Relaxed point defects in PaGe (Fm-3m)

Each is one defect in a periodic cell, named by the atoms that it adds and removes. Nearby atoms may have rearranged, and its site needn't be the most stable one. Unless it was free, the lattice is the bulk crystal's, which may come from another functional.

One Pa vacancy (Ge27Pa26), relaxed in r2SCAN:
53
Lattice="8.7559 0 -8.7559 0 -8.7559 -8.7559 -17.5118 17.5118 17.5118" pbc="T T T"
Pa 2.902 -5.854 -8.756
Ge 2.923 -2.923 -8.756
Pa 5.854 -2.902 -8.756
Pa 0 -5.854 -5.854
Pa 5.854 0 -5.854
Ge 0 -2.923 -5.833
Pa 2.917 -2.917 -5.839
Pa 0 0 -5.843
Ge 2.923 0 -5.833
Ge -2.914 -2.914 -2.914
Pa 0 -2.902 -2.902
Pa -2.902 0 -2.902
Ge 0 0 -2.924
Pa 2.902 0 -2.902
Ge -2.914 2.914 -2.914
Pa 0 2.902 -2.902
Ge 2.914 2.914 -2.914
Pa -5.843 0 0
Ge -2.924 0 0
Ge -5.833 2.923 0
Pa -2.902 2.902 0
Ge 0 2.924 0
Ge -2.923 5.833 0
Pa 0 5.843 0
Pa -5.854 5.854 0
Ge -8.756 2.923 2.923
Pa -5.839 2.917 2.917
Ge -2.914 2.914 2.914
Ge -5.842 5.842 2.914
Pa -2.917 5.839 2.917
Pa -8.756 5.854 2.902
Ge -8.756 8.756 2.924
Pa -5.854 8.756 2.902
Ge -2.923 8.756 2.923
Pa -11.673 5.839 5.839
Ge -8.756 5.833 5.833
Pa -5.839 5.839 5.839
Ge -11.679 8.756 5.833
Pa -8.756 8.756 5.843
Ge -5.833 8.756 5.833
Pa -11.673 11.673 5.839
Ge -8.756 11.679 5.833
Pa -5.839 11.673 5.839
Ge -14.588 8.756 8.756
Pa -11.668 8.756 8.756
Ge -8.756 8.756 8.756
Ge -11.679 11.679 8.756
Pa -8.756 11.668 8.756
Ge -8.756 14.588 8.756
Ge -14.597 11.67 11.67
Pa -11.673 11.673 11.673
Ge -11.67 14.597 11.67
Ge -14.597 14.597 14.597

One Ge vacancy (Ge26Pa27, net moment 8.2 μB), relaxed in r2SCAN:
53
Lattice="8.7559 0 -8.7559 0 -8.7559 -8.7559 -17.5118 17.5118 17.5118" pbc="T T T"
Pa 5.838 -5.837 -11.674
Ge 2.919 -5.837 -11.631
Pa 0.005 -2.924 -8.751
Ge 2.919 -2.917 -8.758
Ge -2.875 -5.837 -5.837
Ge -0.002 -2.917 -5.837
Ge -2.917 -0.002 -5.837
Pa 0 0 -5.837
Ge 2.919 -0.043 -5.837
Pa 5.838 0 -5.837
Ge -2.918 -2.918 -2.918
Ge -5.837 -0.002 -2.917
Pa -2.924 0.005 -2.924
Ge -0.001 -0.001 -2.918
Pa 2.919 0 -2.918
Ge -2.917 2.919 -2.917
Pa 0 2.919 -2.918
Pa -5.837 0 0
Ge -2.918 -0.001 -0.001
Ge -5.837 2.919 -0.043
Pa -2.918 2.919 0
Ge -0.002 2.919 -0.002
Pa -5.837 5.838 0
Ge -2.918 5.838 -0.001
Ge -8.799 2.919 2.919
Pa -5.837 2.919 2.919
Ge -11.673 5.839 2.919
Pa -8.756 5.838 2.919
Pa -2.918 5.838 2.919
Ge -5.837 5.88 2.919
Ge -8.758 8.754 2.919
Pa -5.837 8.849 2.919
Pa -5.837 11.675 5.744
Ge -14.593 5.839 5.839
Pa -11.68 5.832 5.832
Ge -8.757 5.838 5.838
Pa -5.837 5.838 5.838
Ge -11.674 8.755 5.838
Pa -8.751 8.761 5.832
Ge -8.758 11.675 5.839
Pa -17.507 8.761 8.761
Ge -14.593 8.754 8.754
Pa -11.68 8.761 8.761
Ge -8.757 8.755 8.755
Pa -14.593 11.675 8.849
Ge -11.673 11.675 8.754
Pa -8.756 11.675 8.756
Pa -11.68 14.588 8.761
Ge -8.757 14.594 8.755
Pa -17.419 11.675 11.675
Pa -11.768 11.675 11.675
Pa -14.593 14.5 11.675
Pa -17.507 14.588 14.588
